Relaxed structures: R-3 YI3(0001) on Pmn21 Ag3AsS4(010)

2 cells of YI3(0001) on 2 of Ag3AsS4(010), with [1-210] along [100]; the film is strained by +2.9% and +0.9% in the plane and −0.8% along its normal. The learned potential PET-MAD placed the film on the substrate, for up to three pairs of terminations. DFT then relaxed up to 6 Å on each side of the interface, with the rest of the substrate held and the rest of the film rigid, and the same atoms of each slab alone.

The interface (48 Ag, 16 As, 36 I, 64 S and 12 Y atoms), relaxed in r2SCAN+rVV10:
176
Lattice="0 7.7247 0 -13.1156 0 0 0 0 60.48" pbc="T T F"
S -7.006 2.111 7.113
S -0.448 2.111 7.113
S -7.008 5.625 7.123
S -0.451 5.625 7.123
Ag -9.213 1.764 8.075
Ag -2.655 1.764 8.075
Ag -9.219 5.954 8.083
Ag -2.661 5.954 8.083
As -12.898 3.866 8.24
S -10.706 3.859 8.179
As -6.34 3.866 8.24
S -4.148 3.859 8.179
Ag -6.728 0.009 8.532
Ag -0.17 0.009 8.532
S -10.635 0.001 9.051
S -4.078 0.001 9.051
S -7.22 3.863 10.279
S -0.662 3.863 10.279
Ag -9.827 3.86 10.587
Ag -3.269 3.86 10.587
As -9.646 0 11.015
As -3.088 0 11.015
S -7.457 7.723 10.981
S -0.9 7.723 10.981
Ag -12.779 2.116 11.778
Ag -6.221 2.116 11.778
Ag -12.779 5.609 11.778
Ag -6.221 5.609 11.778
S -10.326 1.781 12.084
S -3.768 1.781 12.084
S -10.326 5.944 12.084
S -3.768 5.944 12.084
S -7.047 2.081 14.211
S -0.49 2.081 14.211
S -7.047 5.644 14.211
S -0.49 5.644 14.211
Ag -9.5 1.747 14.517
Ag -2.942 1.747 14.517
Ag -9.5 5.978 14.517
Ag -2.942 5.978 14.517
As -12.928 3.862 15.314
S -10.744 3.862 15.319
As -6.37 3.862 15.314
S -4.186 3.862 15.319
Ag -6.582 0 15.574
Ag -0.025 0 15.574
S -10.563 0 15.956
S -4.005 0 15.956
S -7.284 3.862 17.306
S -0.726 3.862 17.306
Ag -9.861 3.862 17.688
Ag -3.303 3.862 17.688
As -9.649 0 17.948
S -7.465 0 17.943
As -3.091 0 17.948
S -0.907 0 17.943
Ag -12.779 2.116 18.745
Ag -6.221 2.116 18.745
Ag -12.779 5.609 18.745
Ag -6.221 5.609 18.745
S -10.326 1.781 19.05
S -3.768 1.781 19.05
S -10.326 5.944 19.05
S -3.768 5.944 19.05
S -7.047 2.081 21.178
S -0.49 2.081 21.178
S -7.047 5.644 21.178
S -0.49 5.644 21.178
Ag -9.5 1.747 21.484
Ag -2.942 1.747 21.484
Ag -9.5 5.978 21.484
Ag -2.942 5.978 21.484
As -12.928 3.862 22.28
S -10.744 3.862 22.286
As -6.37 3.862 22.28
S -4.186 3.862 22.286
Ag -6.582 0 22.54
Ag -0.025 0 22.54
S -10.563 0 22.923
S -4.005 0 22.923
S -7.284 3.862 24.272
S -0.726 3.862 24.272
Ag -9.861 3.862 24.655
Ag -3.303 3.862 24.655
As -9.649 0 24.915
S -7.465 0 24.909
As -3.091 0 24.915
S -0.907 0 24.909
Ag -12.779 2.116 25.711
Ag -6.221 2.116 25.711
Ag -12.779 5.609 25.711
Ag -6.221 5.609 25.711
S -10.326 1.781 26.017
S -3.768 1.781 26.017
S -10.326 5.944 26.017
S -3.768 5.944 26.017
S -7.047 2.081 28.144
S -0.49 2.081 28.144
S -7.047 5.644 28.144
S -0.49 5.644 28.144
Ag -9.506 1.702 28.466
Ag -2.951 1.699 28.468
Ag -9.508 6.029 28.466
Ag -2.951 6.017 28.467
As -12.934 3.861 29.227
S -10.745 3.864 29.215
As -6.371 3.863 29.226
S -4.182 3.86 29.243
Ag -6.603 0.001 29.577
Ag -0.076 7.722 29.603
S -10.57 0.004 29.943
S -3.989 7.719 29.961
S -7.361 3.864 31.194
S -0.812 3.865 31.195
Ag -10.017 3.835 31.651
Ag -3.474 3.836 31.702
S -0.878 0.029 32.021
As -9.647 7.713 31.955
S -7.446 7.712 31.976
As -3.082 7.715 31.983
Ag -5.98 2.071 32.21
Ag -5.965 5.635 32.237
Ag -12.543 5.66 32.221
Ag -12.53 2.134 32.297
S -10.262 5.916 33.045
S -10.25 1.775 33.074
S -3.737 1.756 33.104
S -3.705 5.931 33.093
I -13.046 3.529 35.91
I -8.771 3.804 36.04
I -6.517 7.417 35.961
I -4.274 3.781 36.067
I -2.11 7.63 36.128
I -10.926 7.59 36.252
Y -4.301 6.326 37.748
Y -10.848 2.452 37.788
Y -2.131 2.451 37.761
Y -8.689 6.308 37.795
I -8.73 1.11 39.492
I -4.241 1.099 39.472
I -10.761 4.928 39.534
I -2.212 4.959 39.474
I -6.475 5.17 39.524
I -13.064 1.385 39.565
I -4.304 3.607 42.919
I -8.586 3.793 42.938
I -0.012 3.816 42.931
I -10.862 7.47 42.919
I -6.569 7.678 42.931
I -2.028 7.655 42.938
Y -6.496 2.45 44.678
Y -2.102 2.447 44.653
Y -13.054 6.312 44.678
Y -8.66 6.309 44.653
I -8.587 1.082 46.397
I -0.006 1.104 46.389
I -4.291 1.282 46.41
I -2.029 4.944 46.397
I -6.564 4.966 46.389
I -10.849 5.145 46.41
I -8.668 3.563 49.826
I -12.953 3.778 49.843
I -4.386 3.785 49.847
I -2.11 7.426 49.826
I -10.944 7.647 49.847
I -6.396 7.64 49.843
Y -10.874 2.42 51.578
Y -6.473 2.418 51.574
Y -13.031 6.28 51.574
Y -4.316 6.282 51.578
I -12.953 1.056 53.309
I -4.382 1.058 53.305
I -8.667 1.274 53.326
I -10.939 4.921 53.305
I -6.395 4.918 53.309
I -2.11 5.137 53.326

The strained slab of R-3 YI3(0001) alone (36 I and 12 Y atoms), relaxed in r2SCAN+rVV10:
48
Lattice="0 7.7247 0 -13.1156 0 0 0 0 30.72" pbc="T T F"
I -13.054 3.611 6.702
I -8.759 3.827 6.716
I -4.222 3.818 6.719
I -6.493 7.475 6.7
I -10.771 7.688 6.712
I -2.204 7.689 6.718
Y -10.848 2.463 8.438
Y -4.294 6.322 8.44
Y -2.138 2.461 8.459
Y -8.692 6.325 8.454
I -8.764 1.106 10.18
I -4.22 1.095 10.178
I -13.044 1.314 10.192
I -10.777 4.959 10.177
I -2.217 4.967 10.188
I -6.486 5.176 10.198
I -4.307 3.595 13.613
I -8.59 3.781 13.632
I -0.015 3.803 13.626
I -10.865 7.457 13.613
I -2.032 7.643 13.632
I -6.573 7.666 13.626
Y -2.106 2.434 15.347
Y -8.664 6.297 15.347
Y -6.5 2.437 15.372
Y -13.057 6.3 15.372
I -8.591 1.069 17.091
I -0.009 1.092 17.083
I -4.295 1.27 17.104
I -2.033 4.932 17.091
I -6.567 4.954 17.083
I -10.853 5.132 17.104
I -8.672 3.551 20.52
I -12.957 3.765 20.537
I -4.39 3.773 20.541
I -2.114 7.413 20.52
I -10.948 7.635 20.541
I -6.399 7.628 20.537
Y -10.877 2.408 22.272
Y -6.477 2.405 22.268
Y -13.035 6.268 22.268
Y -4.32 6.27 22.272
I -12.956 1.044 24.004
I -4.385 1.046 23.999
I -8.671 1.262 24.02
I -10.943 4.909 23.999
I -6.398 4.906 24.004
I -2.113 5.125 24.02
